Relaxed structures from a DFT study of these cases:
- tricarbonyl(trimethylenemethane)ruthenium adsorbed on a full inhibitor layer of aniline (bound by aniline → aniline*; 1.8 per nm²) on bare Pt(111)
- the reaction [C6H7N]* + Ru(tmm)(CO)3 → [C6H7N]Ru(tmm)(CO)2* + CO (Ru(tmm)(CO)3 = tricarbonyl(trimethylenemethane)ruthenium) at a full inhibitor layer of aniline (bound by aniline → aniline*; 1.8 per nm²) on bare Pt(111)
- the reaction Ru(tmm)(CO)3 → Ru(tmm)(CO)2* + CO* (Ru(tmm)(CO)3 = tricarbonyl(trimethylenemethane)ruthenium) at a full inhibitor layer of aniline (bound by aniline → aniline*; 1.8 per nm²) on bare Pt(111)
- the reaction Ru(tmm)(CO)3 → C7H5O3Ru* + H* (by C-H scission; Ru(tmm)(CO)3 = tricarbonyl(trimethylenemethane)ruthenium) at a full inhibitor layer of aniline (bound by aniline → aniline*; 1.8 per nm²) on bare Pt(111)
- tricarbonyl(trimethylenemethane)ruthenium adsorbed on a full inhibitor layer of aniline (bound by aniline → aniline*; 1.8 per nm²), less one molecule per cell, on bare Pt(111)
- the reaction Ru(tmm)(CO)3 → Ru(tmm)(CO)2* + CO* (Ru(tmm)(CO)3 = tricarbonyl(trimethylenemethane)ruthenium) at a full inhibitor layer of aniline (bound by aniline → aniline*; 1.8 per nm²), less one molecule per cell, on bare Pt(111)

They can include metastable forms and reference structures, such as a clean host or a free molecule. Learned potentials proposed many of the starting structures, and made any amorphous part.

A slab (C19H20N2O3Pt100Ru), relaxed in r2SCAN+rVV10 with the first 50 atoms held:
145
Lattice="13.878 0 0 -6.939 12.0187 0 0 0 25" pbc="T T F"
Pt 0 1.602 6
Pt 2.776 1.602 6
Pt 5.551 1.602 6
Pt 8.327 1.602 6
Pt 11.102 1.602 6
Pt -1.388 4.006 6
Pt 1.388 4.006 6
Pt 4.163 4.006 6
Pt 6.939 4.006 6
Pt 9.715 4.006 6
Pt -2.776 6.41 6
Pt 0 6.41 6
Pt 2.776 6.41 6
Pt 5.551 6.41 6
Pt 8.327 6.41 6
Pt -4.163 8.814 6
Pt -1.388 8.814 6
Pt 1.388 8.814 6
Pt 4.163 8.814 6
Pt 6.939 8.814 6
Pt -5.551 11.217 6
Pt -2.776 11.217 6
Pt 0 11.217 6
Pt 2.776 11.217 6
Pt 5.551 11.217 6
Pt 1.388 0.801 8.266
Pt 4.163 0.801 8.266
Pt 6.939 0.801 8.266
Pt 9.715 0.801 8.266
Pt 12.49 0.801 8.266
Pt 0 3.205 8.266
Pt 2.776 3.205 8.266
Pt 5.551 3.205 8.266
Pt 8.327 3.205 8.266
Pt 11.102 3.205 8.266
Pt -1.388 5.609 8.266
Pt 1.388 5.609 8.266
Pt 4.163 5.609 8.266
Pt 6.939 5.609 8.266
Pt 9.715 5.609 8.266
Pt -2.776 8.012 8.266
Pt 0 8.012 8.266
Pt 2.776 8.012 8.266
Pt 5.551 8.012 8.266
Pt 8.327 8.012 8.266
Pt -4.163 10.416 8.266
Pt -1.388 10.416 8.266
Pt 1.388 10.416 8.266
Pt 4.163 10.416 8.266
Pt 6.939 10.416 8.266
Pt 0.039 0.022 10.514
Pt 11.09 0.028 10.533
Pt -1.32 2.385 10.535
Pt 1.428 2.37 10.527
Pt 4.224 2.386 10.549
Pt 6.943 2.379 10.517
Pt 9.746 2.462 10.546
Pt -2.774 4.819 10.545
Pt 0.023 4.804 10.458
Pt 2.808 4.792 10.493
Pt 8.319 4.818 10.548
Pt -1.412 7.207 10.503
Pt 1.393 7.247 10.486
Pt 6.951 7.197 10.526
Pt 9.702 7.199 10.546
Pt 4.169 7.269 10.513
Pt -5.52 9.597 10.529
Pt 0.011 9.628 10.512
Pt 5.545 9.635 10.512
Pt -4.099 11.986 10.493
Pt 8.354 0.006 10.569
Pt 5.51 4.791 10.551
Pt -2.785 9.62 10.567
Pt 2.776 9.656 10.562
Pt -1.328 11.986 10.63
Pt 2.898 1.508 12.706
Pt -1.325 4.019 12.749
Pt 1.37 4.078 12.71
Pt 0.023 6.391 12.749
Pt 2.773 6.414 12.717
Pt -1.369 8.821 12.747
Pt 5.664 11.306 12.742
Pt 8.362 1.689 12.773
Pt 11.221 1.709 12.804
Pt 6.886 3.962 12.751
Pt 5.469 6.44 12.769
Pt 1.356 8.748 12.824
Pt 6.901 8.879 12.754
Pt -5.502 11.179 12.76
Pt 9.74 4.05 12.946
Pt -2.686 6.427 12.856
Pt 8.167 6.402 12.89
Pt 4.144 8.875 12.91
Pt 2.907 11.397 12.915
Pt 5.633 1.547 12.984
Pt 4.136 4.017 13.033
Pt -4.145 8.733 12.952
Pt 0.115 11.144 12.991
Pt -2.749 11.178 12.986
Pt 0.132 1.625 13.127
Ru 2.183 2.862 14.818
C 9.553 4.793 14.941
C 8.371 5.676 14.925
C -2.936 6.907 14.925
C 8.469 7.097 14.933
C -4.123 7.803 14.886
C 1.176 9.125 14.909
C 3.687 9.359 14.941
C 0.948 10.597 14.903
C 3.474 10.82 14.937
C 3.848 4.068 15.006
C 2.173 11.402 14.962
C -2.915 11.457 15.044
C 5.533 1.438 15.072
C 0.559 1.601 15.097
H 7.43 5.228 15.23
C -3.068 5.498 15.195
C 2.482 8.583 15.209
H 4.318 11.43 15.248
H 9.016 0.411 15.296
H 6.361 0.767 15.306
H -2.025 7.363 15.305
H 7.603 7.668 15.251
H 0.347 8.539 15.302
C 4.248 0.838 15.448
H -2.092 10.827 15.404
H -3.873 11.071 15.393
H 5.707 2.42 15.505
H 9.427 3.896 15.546
H -4.055 8.675 15.54
H 4.559 9.039 15.509
H 0.159 10.919 15.585
H -2.062 3.811 15.671
N -2.064 4.819 15.765
H -1.144 5.233 15.813
H 1.788 6.775 15.84
H 3.489 6.902 15.757
N 2.596 7.379 15.77
O 4.43 4.657 15.85
O -0.002 1.048 15.97
C 1.39 4.033 15.975
C 3.33 1.517 16.275
O 0.865 4.878 16.586
H 2.551 0.912 16.73
H 3.749 2.286 16.916

A slab (C19H20N2O3Pt100Ru), relaxed in r2SCAN+rVV10 with the first 50 atoms held:
145
Lattice="13.878 0 0 -6.939 12.0187 0 0 0 25" pbc="T T F"
Pt 0 1.602 6
Pt 2.776 1.602 6
Pt 5.551 1.602 6
Pt 8.327 1.602 6
Pt 11.102 1.602 6
Pt -1.388 4.006 6
Pt 1.388 4.006 6
Pt 4.163 4.006 6
Pt 6.939 4.006 6
Pt 9.715 4.006 6
Pt -2.776 6.41 6
Pt 0 6.41 6
Pt 2.776 6.41 6
Pt 5.551 6.41 6
Pt 8.327 6.41 6
Pt -4.163 8.814 6
Pt -1.388 8.814 6
Pt 1.388 8.814 6
Pt 4.163 8.814 6
Pt 6.939 8.814 6
Pt -5.551 11.217 6
Pt -2.776 11.217 6
Pt 0 11.217 6
Pt 2.776 11.217 6
Pt 5.551 11.217 6
Pt 1.388 0.801 8.266
Pt 4.163 0.801 8.266
Pt 6.939 0.801 8.266
Pt 9.715 0.801 8.266
Pt 12.49 0.801 8.266
Pt 0 3.205 8.266
Pt 2.776 3.205 8.266
Pt 5.551 3.205 8.266
Pt 8.327 3.205 8.266
Pt 11.102 3.205 8.266
Pt -1.388 5.609 8.266
Pt 1.388 5.609 8.266
Pt 4.163 5.609 8.266
Pt 6.939 5.609 8.266
Pt 9.715 5.609 8.266
Pt -2.776 8.012 8.266
Pt 0 8.012 8.266
Pt 2.776 8.012 8.266
Pt 5.551 8.012 8.266
Pt 8.327 8.012 8.266
Pt -4.163 10.416 8.266
Pt -1.388 10.416 8.266
Pt 1.388 10.416 8.266
Pt 4.163 10.416 8.266
Pt 6.939 10.416 8.266
Pt 0.028 0.003 10.502
Pt -1.356 2.387 10.517
Pt 1.393 2.355 10.542
Pt 6.948 2.375 10.512
Pt -2.762 4.826 10.544
Pt 0.041 4.791 10.468
Pt 2.799 4.769 10.499
Pt 5.525 4.788 10.525
Pt 8.341 4.816 10.539
Pt -4.16 7.208 10.547
Pt -1.394 7.211 10.503
Pt 1.4 7.241 10.483
Pt 6.966 7.193 10.517
Pt 4.17 7.26 10.505
Pt -5.511 9.6 10.535
Pt 0.013 9.631 10.509
Pt 5.545 9.623 10.505
Pt -4.103 11.999 10.514
Pt 8.353 0.005 10.571
Pt 11.088 0.034 10.552
Pt 4.204 2.375 10.575
Pt 9.766 2.454 10.578
Pt -2.783 9.633 10.568
Pt 2.779 9.657 10.559
Pt -1.332 11.995 10.633
Pt 6.92 3.97 12.74
Pt -1.307 4.057 12.733
Pt 0.062 6.368 12.749
Pt 2.789 6.39 12.709
Pt -1.367 8.836 12.742
Pt 5.663 11.224 12.737
Pt 2.818 1.539 12.764
Pt 8.368 1.691 12.771
Pt 1.401 4.007 12.776
Pt -2.66 6.441 12.849
Pt 5.493 6.452 12.751
Pt 1.353 8.736 12.815
Pt 6.919 8.854 12.753
Pt -5.505 11.18 12.773
Pt 11.178 1.726 12.944
Pt 4.21 4.041 12.95
Pt 8.19 6.417 12.893
Pt 4.142 8.859 12.909
Pt 2.892 11.373 12.918
Pt 0.083 1.605 13.045
Pt 5.624 1.568 12.989
Pt 9.731 4.085 12.951
Pt -4.122 8.741 12.962
Pt 0.102 11.149 12.987
Pt -2.763 11.216 12.997
C 12.522 1.686 14.397
Ru 2.534 3.01 14.908
C 8.381 5.692 14.937
C -2.905 6.881 14.918
C 8.5 7.111 14.94
C -4.082 7.797 14.89
C 1.137 9.105 14.898
C 3.65 9.314 14.937
C 0.92 10.579 14.899
C 3.446 10.776 14.942
C 3.952 4.259 14.996
C 9.552 4.793 14.96
C 2.153 11.371 14.964
C 5.59 1.468 15.082
C -2.887 11.504 15.054
H 7.43 5.261 15.237
C -3.063 5.479 15.233
C 2.435 8.545 15.197
H 9.009 0.38 15.305
H 6.424 0.797 15.294
H -1.991 7.328 15.305
H 7.642 7.695 15.253
H 0.299 8.524 15.28
H 4.289 11.376 15.267
H -2.069 10.86 15.399
H -3.845 11.131 15.418
C 4.309 0.874 15.482
H 5.77 2.453 15.509
H -3.997 8.665 15.547
H 4.514 8.983 15.513
O 12.46 1.741 15.582
H 9.406 3.889 15.551
H 0.134 10.905 15.583
O 4.577 5.002 15.689
N 2.536 7.337 15.75
N -2.079 4.802 15.82
H 1.721 6.743 15.817
H 3.425 6.848 15.751
H -2.109 3.79 15.854
H -1.155 5.201 15.908
C 1.546 3.962 16.099
C 3.422 1.549 16.343
O 0.874 4.694 16.72
H 2.601 0.968 16.756
H 3.868 2.269 17.023
